Relaxed structures from a DFT study of Ir(cyclo[C(CHCH3)CHCHCHCH])(cod) adsorbed on Si-terminated IrSi(011) (axes b < a < c)

They can include metastable forms and reference structures, such as a clean host or a free molecule. Learned potentials proposed many of the starting structures, and made any amorphous part.

A slab (C15H20Ir49Si48), relaxed in rev-vdW-DF2 with the first 48 atoms held:
132
Lattice="13.176 0 0 -5.5698 11.9409 0 0 0 25" pbc="T T F"
Si 6.923 2.416 6
Si -0.296 2.818 6
Si 2.237 5.401 6
Si 8.194 5.803 6
Si -2.449 8.386 6
Si 3.507 8.788 6
Si 6.04 11.371 6
Si -1.179 11.774 6
Ir 0.398 0.6 6.788
Ir 4.62 2.107 6.788
Ir 8.888 3.585 6.788
Ir -0.066 5.092 6.788
Ir 4.201 6.571 6.788
Ir 8.423 8.078 6.788
Ir -0.485 9.556 6.788
Ir 3.737 11.063 6.788
Ir 6.696 0.194 7.05
Ir 10.963 1.672 7.05
Ir 2.009 3.179 7.05
Ir 6.277 4.657 7.05
Ir -2.677 6.164 7.05
Ir 1.59 7.643 7.05
Ir 5.812 9.15 7.05
Ir -3.096 10.628 7.05
Si 2.703 0.961 7.837
Si 8.66 1.364 7.837
Si 11.193 3.947 7.837
Si 3.973 4.349 7.837
Si 6.506 6.932 7.837
Si -0.713 7.334 7.837
Si 1.82 9.917 7.837
Si 7.777 10.319 7.837
Si 12.434 0.724 8.916
Si 5.215 1.126 8.916
Si 7.747 3.709 8.916
Si 0.528 4.111 8.916
Si 3.061 6.694 8.916
Si 9.018 7.096 8.916
Si -1.625 9.68 8.916
Si 4.331 10.082 8.916
Ir 10.131 0.415 9.704
Ir 1.222 1.894 9.704
Ir 5.444 3.401 9.704
Ir 9.712 4.879 9.704
Ir 0.758 6.386 9.704
Ir 5.025 7.864 9.704
Ir -3.929 9.371 9.704
Ir 0.339 10.849 9.704
Ir 7.513 1.495 9.89
Ir -1.376 2.978 9.908
Ir 2.832 4.485 9.912
Ir 7.123 5.958 9.905
Ir 2.435 8.941 9.912
Ir 6.637 10.455 9.904
Ir -2.262 11.925 9.91
Ir -1.845 7.478 9.998
Si 3.507 2.264 10.73
Si 9.507 2.654 10.703
Si 4.825 5.628 10.714
Si 7.309 8.24 10.705
Si 0.158 8.634 10.698
Si 2.621 11.233 10.704
Si -4.559 11.605 10.73
Si -1.194 5.252 10.768
Si 0.083 2.111 11.873
Si 6.102 2.434 11.866
Si 8.662 5.059 11.923
Si 1.414 5.441 11.883
Si 3.887 8.052 11.854
Si -3.287 8.418 11.858
Si -0.802 11.021 11.897
Si 5.239 11.409 11.878
Ir 6.819 0.216 12.536
Ir 10.946 1.803 12.519
Ir 6.286 4.779 12.537
Ir 1.576 7.782 12.51
Ir 2.137 3.233 12.571
Ir 5.935 9.193 12.553
Ir -3.116 10.761 12.569
Ir 8.336 2.811 12.708
Ir 7.953 7.271 12.748
Ir -1.045 8.743 12.705
Ir 3.287 10.243 12.722
Ir 4.17 1.293 12.786
Ir -0.527 4.286 12.788
Ir 3.671 5.805 12.768
Ir -2.582 6.251 12.762
Ir 7.466 11.807 12.784
Si 9.069 0.596 13.387
Si 1.838 1.022 13.403
Si 4.405 3.576 13.399
Si 5.638 6.967 13.386
Si 8.172 9.563 13.394
Si 0.962 9.931 13.456
Si 10.333 3.907 13.618
Si -0.216 6.516 13.585
C -2.929 6.641 14.894
H 9.151 6.805 14.887
H 3.799 9.126 14.969
H 2.807 6.993 15.147
Ir 0.369 8.224 15.175
H -2.601 8.844 15.299
C -2.23 7.827 15.431
H 0.873 11.245 15.374
C 10.185 4.13 15.521
H 8.053 4.662 15.552
C -2.474 5.504 15.741
H 8.37 2.941 15.813
C 2.4 7.766 15.813
H 3.17 11.118 15.908
H 10.845 3.386 16
C 8.744 3.953 16.034
C 3.31 8.964 15.95
C 1.166 10.357 15.955
C 2.621 10.277 16.362
C -1.365 7.394 16.471
C -1.517 5.941 16.601
H -0.854 10.218 16.628
H 4.132 8.721 16.651
H 1.288 6.246 16.825
C 1.495 7.32 16.815
C 0.149 9.79 16.753
H 8.7 4.112 17.124
H -0.959 5.321 17.303
H -1.22 7.987 17.366
H 2.681 10.423 17.454
C 0.47 9.28 18.149
C 1.364 8.018 18.165
H 2.375 8.274 18.523
H -0.469 9.083 18.686
H 0.952 10.099 18.713
H 0.96 7.301 18.895

A slab (C15H20Ir49Si48), relaxed in rev-vdW-DF2 with the first 48 atoms held:
132
Lattice="13.176 0 0 -5.5698 11.9409 0 0 0 25" pbc="T T F"
Si 6.923 2.416 6
Si -0.296 2.818 6
Si 2.237 5.401 6
Si 8.194 5.803 6
Si -2.449 8.386 6
Si 3.507 8.788 6
Si 6.04 11.371 6
Si -1.179 11.774 6
Ir 0.398 0.6 6.788
Ir 4.62 2.107 6.788
Ir 8.888 3.585 6.788
Ir -0.066 5.092 6.788
Ir 4.201 6.571 6.788
Ir 8.423 8.078 6.788
Ir -0.485 9.556 6.788
Ir 3.737 11.063 6.788
Ir 6.696 0.194 7.05
Ir 10.963 1.672 7.05
Ir 2.009 3.179 7.05
Ir 6.277 4.657 7.05
Ir -2.677 6.164 7.05
Ir 1.59 7.643 7.05
Ir 5.812 9.15 7.05
Ir -3.096 10.628 7.05
Si 2.703 0.961 7.837
Si 8.66 1.364 7.837
Si 11.193 3.947 7.837
Si 3.973 4.349 7.837
Si 6.506 6.932 7.837
Si -0.713 7.334 7.837
Si 1.82 9.917 7.837
Si 7.777 10.319 7.837
Si 12.434 0.724 8.916
Si 5.215 1.126 8.916
Si 7.747 3.709 8.916
Si 0.528 4.111 8.916
Si 3.061 6.694 8.916
Si 9.018 7.096 8.916
Si -1.625 9.68 8.916
Si 4.331 10.082 8.916
Ir 10.131 0.415 9.704
Ir 1.222 1.894 9.704
Ir 5.444 3.401 9.704
Ir 9.712 4.879 9.704
Ir 0.758 6.386 9.704
Ir 5.025 7.864 9.704
Ir -3.929 9.371 9.704
Ir 0.339 10.849 9.704
Ir 7.516 1.488 9.913
Ir 7.122 5.953 9.901
Ir -1.86 7.468 9.898
Ir 2.431 8.943 9.895
Ir 6.63 10.45 9.908
Ir -2.262 11.933 9.905
Ir -1.358 3.003 9.964
Ir 2.824 4.485 9.977
Si 3.512 2.258 10.75
Si 9.506 2.633 10.713
Si -1.158 5.27 10.716
Si 4.836 5.648 10.652
Si 7.289 8.244 10.704
Si 0.137 8.616 10.684
Si 2.624 11.213 10.732
Si -4.566 11.594 10.7
Si 8.548 5.018 11.85
Si 0.069 2.044 11.869
Si 6.095 2.416 11.881
Si 1.334 5.418 11.896
Si 3.87 8.022 11.889
Si -3.299 8.353 11.854
Si -0.802 11.029 11.865
Si 5.207 11.356 11.881
Ir 6.229 4.768 12.441
Ir -2.551 6.133 12.475
Ir 1.537 7.757 12.49
Ir -3.124 10.688 12.498
Ir 6.805 0.206 12.582
Ir 10.933 1.749 12.558
Ir 3.597 5.741 12.629
Ir 5.918 9.136 12.57
Ir 2.103 3.196 12.706
Ir 7.944 7.202 12.705
Ir -1.074 8.769 12.681
Ir 4.165 1.259 12.788
Ir 8.335 2.786 12.755
Ir -0.506 4.197 12.846
Ir 3.264 10.215 12.779
Ir 7.453 11.735 12.762
Si 1.855 0.889 13.315
Si 9.064 0.545 13.412
Si 10.3 3.961 13.402
Si 8.172 9.477 13.391
Si 0.916 9.904 13.395
Si 4.402 3.514 13.502
Si 5.609 6.902 13.464
Si -0.417 6.632 13.564
C 1.905 3.463 14.893
C 0.553 4.09 14.869
Ir 4.941 5.176 15.051
H -0.281 3.428 15.165
H 7.04 3.414 15.173
H 8.41 5.346 15.166
H 1.913 2.46 15.341
C 0.689 5.39 15.525
C -0.371 6.414 15.479
H 5.952 7.949 15.567
C 2.833 4.406 15.688
H -1.36 5.97 15.695
C 6.745 4.227 15.85
C 1.971 5.556 15.969
H 0.789 8.185 15.985
C 7.853 5.22 16.109
C 5.995 6.982 16.087
H 8.096 7.361 16.215
H -0.964 8.387 16.165
C -0.137 7.674 16.297
H 2.286 6.441 16.514
H 3.956 7.321 16.528
H 3.192 3.888 16.588
C 7.38 6.606 16.579
H 5.221 2.971 16.66
C 5.681 3.961 16.746
C 4.775 6.619 16.72
H 8.569 4.783 16.834
H -0.048 7.44 17.371
H 7.39 6.677 17.681
C 4.686 5.901 18.048
C 5.555 4.634 18.104
H 3.632 5.628 18.218
H 6.561 4.871 18.484
H 5.12 3.924 18.823
H 4.953 6.598 18.866

A slab (C15H20Ir49Si48), relaxed in rev-vdW-DF2 with the first 48 atoms held:
132
Lattice="13.176 0 0 -5.5698 11.9409 0 0 0 25" pbc="T T F"
Si 6.923 2.416 6
Si -0.296 2.818 6
Si 2.237 5.401 6
Si 8.194 5.803 6
Si -2.449 8.386 6
Si 3.507 8.788 6
Si 6.04 11.371 6
Si -1.179 11.774 6
Ir 0.398 0.6 6.788
Ir 4.62 2.107 6.788
Ir 8.888 3.585 6.788
Ir -0.066 5.092 6.788
Ir 4.201 6.571 6.788
Ir 8.423 8.078 6.788
Ir -0.485 9.556 6.788
Ir 3.737 11.063 6.788
Ir 6.696 0.194 7.05
Ir 10.963 1.672 7.05
Ir 2.009 3.179 7.05
Ir 6.277 4.657 7.05
Ir -2.677 6.164 7.05
Ir 1.59 7.643 7.05
Ir 5.812 9.15 7.05
Ir -3.096 10.628 7.05
Si 2.703 0.961 7.837
Si 8.66 1.364 7.837
Si 11.193 3.947 7.837
Si 3.973 4.349 7.837
Si 6.506 6.932 7.837
Si -0.713 7.334 7.837
Si 1.82 9.917 7.837
Si 7.777 10.319 7.837
Si 12.434 0.724 8.916
Si 5.215 1.126 8.916
Si 7.747 3.709 8.916
Si 0.528 4.111 8.916
Si 3.061 6.694 8.916
Si 9.018 7.096 8.916
Si -1.625 9.68 8.916
Si 4.331 10.082 8.916
Ir 10.131 0.415 9.704
Ir 1.222 1.894 9.704
Ir 5.444 3.401 9.704
Ir 9.712 4.879 9.704
Ir 0.758 6.386 9.704
Ir 5.025 7.864 9.704
Ir -3.929 9.371 9.704
Ir 0.339 10.849 9.704
Ir 7.503 1.485 9.898
Ir -1.368 2.974 9.873
Ir 2.829 4.495 9.93
Ir 7.132 5.959 9.896
Ir -1.854 7.469 9.905
Ir 2.428 8.947 9.91
Ir 6.636 10.453 9.912
Ir -2.259 11.932 9.913
Si 3.512 2.26 10.742
Si 9.495 2.655 10.655
Si -1.203 5.252 10.73
Si 4.849 5.65 10.652
Si 7.308 8.239 10.725
Si 0.124 8.619 10.736
Si 2.637 11.215 10.746
Si -4.549 11.591 10.726
Si 0.089 2.064 11.86
Si 6.065 2.435 11.898
Si 8.618 5.021 11.927
Si 1.357 5.406 11.864
Si 3.897 8.033 11.904
Si -3.238 8.412 11.884
Si -0.794 11.055 11.892
Si 5.199 11.383 11.922
Ir 10.945 1.783 12.379
Ir 6.25 4.789 12.445
Ir 2.122 3.187 12.541
Ir 1.561 7.762 12.548
Ir 6.849 0.222 12.552
Ir 3.586 5.741 12.596
Ir -2.547 6.185 12.569
Ir 5.945 9.162 12.58
Ir -3.103 10.755 12.579
Ir 8.321 2.766 12.651
Ir 7.988 7.231 12.74
Ir 4.171 1.302 12.805
Ir -0.548 4.233 12.754
Ir -1.016 8.811 12.8
Ir 3.301 10.237 12.788
Ir 7.457 11.764 12.766
Si 1.818 0.999 13.421
Si -0.327 6.533 13.416
Si 8.192 9.519 13.394
Si 0.969 9.969 13.412
Si 4.377 3.587 13.528
Si 5.67 6.931 13.47
Si 9.122 0.626 13.603
Si 10.341 3.831 13.584
Ir 4.831 5.372 15.063
H 4.231 8.08 15.395
C 9.348 1.008 15.498
C 10.119 3.561 15.531
H 2.026 7.221 15.542
C 9.098 2.475 15.633
H 2.598 3.858 15.598
H 10.406 0.782 15.716
H 6.914 2.586 15.911
C 7.876 3.095 15.853
H 11.124 3.377 15.934
C 9.403 4.803 15.895
H 9.867 5.787 15.948
C 8.072 4.508 16.027
C 4.074 7.208 16.044
H 7.373 0.245 16.06
H 7.269 5.228 16.191
H 3.119 11.012 16.238
C 3.167 4.526 16.255
C 8.428 0.135 16.358
C 2.636 7.009 16.438
H 4.653 2.998 16.498
H 6.142 7.257 16.571
H 1.262 5.368 16.746
C 4.395 4.03 16.77
C 5.196 6.739 16.772
C 2.324 5.588 16.94
H 2.345 7.765 17.195
H 8.513 0.401 17.423
C 5.049 4.524 18.036
H 2.46 5.52 18.03
H 6.074 4.123 18.07
C 5.103 6.064 18.131
H 4.223 6.449 18.668
H 5.979 6.354 18.731
H 4.528 4.105 18.919

A slab (C15H20Ir49Si48), relaxed in rev-vdW-DF2 with the first 48 atoms held:
132
Lattice="13.176 0 0 -5.5698 11.9409 0 0 0 25" pbc="T T F"
Si 6.923 2.416 6
Si -0.296 2.818 6
Si 2.237 5.401 6
Si 8.194 5.803 6
Si -2.449 8.386 6
Si 3.507 8.788 6
Si 6.04 11.371 6
Si -1.179 11.774 6
Ir 0.398 0.6 6.788
Ir 4.62 2.107 6.788
Ir 8.888 3.585 6.788
Ir -0.066 5.092 6.788
Ir 4.201 6.571 6.788
Ir 8.423 8.078 6.788
Ir -0.485 9.556 6.788
Ir 3.737 11.063 6.788
Ir 6.696 0.194 7.05
Ir 10.963 1.672 7.05
Ir 2.009 3.179 7.05
Ir 6.277 4.657 7.05
Ir -2.677 6.164 7.05
Ir 1.59 7.643 7.05
Ir 5.812 9.15 7.05
Ir -3.096 10.628 7.05
Si 2.703 0.961 7.837
Si 8.66 1.364 7.837
Si 11.193 3.947 7.837
Si 3.973 4.349 7.837
Si 6.506 6.932 7.837
Si -0.713 7.334 7.837
Si 1.82 9.917 7.837
Si 7.777 10.319 7.837
Si 12.434 0.724 8.916
Si 5.215 1.126 8.916
Si 7.747 3.709 8.916
Si 0.528 4.111 8.916
Si 3.061 6.694 8.916
Si 9.018 7.096 8.916
Si -1.625 9.68 8.916
Si 4.331 10.082 8.916
Ir 10.131 0.415 9.704
Ir 1.222 1.894 9.704
Ir 5.444 3.401 9.704
Ir 9.712 4.879 9.704
Ir 0.758 6.386 9.704
Ir 5.025 7.864 9.704
Ir -3.929 9.371 9.704
Ir 0.339 10.849 9.704
Ir -1.372 2.973 9.902
Ir 2.84 4.483 9.906
Ir 7.113 5.959 9.907
Ir -1.853 7.473 9.911
Ir 2.426 8.944 9.902
Ir 6.644 10.467 9.921
Ir -2.28 11.906 9.888
Ir 7.519 1.504 9.95
Si 3.563 2.219 10.744
Si 9.531 2.644 10.703
Si -1.189 5.257 10.726
Si 4.827 5.624 10.71
Si 7.311 8.246 10.739
Si 0.124 8.616 10.71
Si 2.652 11.229 10.721
Si -4.564 11.605 10.763
Si 1.419 5.419 11.845
Si -0.846 11.095 11.824
Si 0.095 2.109 11.897
Si 6.035 2.473 11.888
Si 8.566 5.129 11.876
Si 3.909 8.1 11.872
Si -3.261 8.459 11.879
Si 5.226 11.478 11.936
Ir 2.184 3.215 12.439
Ir 1.59 7.754 12.532
Ir 6.789 0.242 12.56
Ir 10.948 1.851 12.573
Ir 6.256 4.812 12.563
Ir -2.558 6.237 12.591
Ir 5.944 9.247 12.596
Ir -3.113 10.801 12.59
Ir 8.306 2.844 12.671
Ir 3.656 5.833 12.734
Ir -0.523 4.3 12.769
Ir 7.975 7.315 12.808
Ir -1.012 8.841 12.773
Ir 3.309 10.291 12.758
Ir 7.481 11.843 12.844
Ir 4.21 1.297 13.016
Si 1.013 9.93 13.285
Si 10.28 4.002 13.399
Si -0.299 6.582 13.368
Si 5.636 6.999 13.392
Si 8.193 9.59 13.43
Si 9.056 0.68 13.624
Si 1.849 1.071 13.559
Si 4.376 3.669 13.584
C 0.71 11.875 14.663
C 4.833 0.243 14.865
H -1.401 11.322 14.991
H 0.941 10.846 15.088
Ir 2.984 2.546 15.176
H 0.254 1.843 15.432
H 0.821 5.243 15.38
C 7.048 0.94 15.459
C 8.548 0.868 15.496
H 3.188 5.308 15.466
C 4.752 1.302 15.901
H 8.966 1.821 15.862
H 3.15 10.674 15.984
C 6.158 1.769 16.078
C 0.938 2.324 16.141
C 2.688 4.542 16.074
C 1.233 4.844 16.322
H -0.632 3.757 16.391
C 3.494 11.649 16.367
H 4.594 11.623 16.363
H 1.811 0.41 16.574
H 6.449 2.618 16.702
C 0.407 3.619 16.732
H 4.298 0.986 16.847
C 1.848 1.479 16.815
C 3.512 3.775 16.938
H 4.584 3.985 16.883
H 1.143 5.658 17.068
H 3.149 11.752 17.409
H 0.363 3.524 17.829
C 2.412 1.808 18.178
C 3.026 3.222 18.27
H 3.175 1.058 18.435
H 2.297 3.926 18.702
H 1.618 1.686 18.939
H 3.873 3.199 18.973
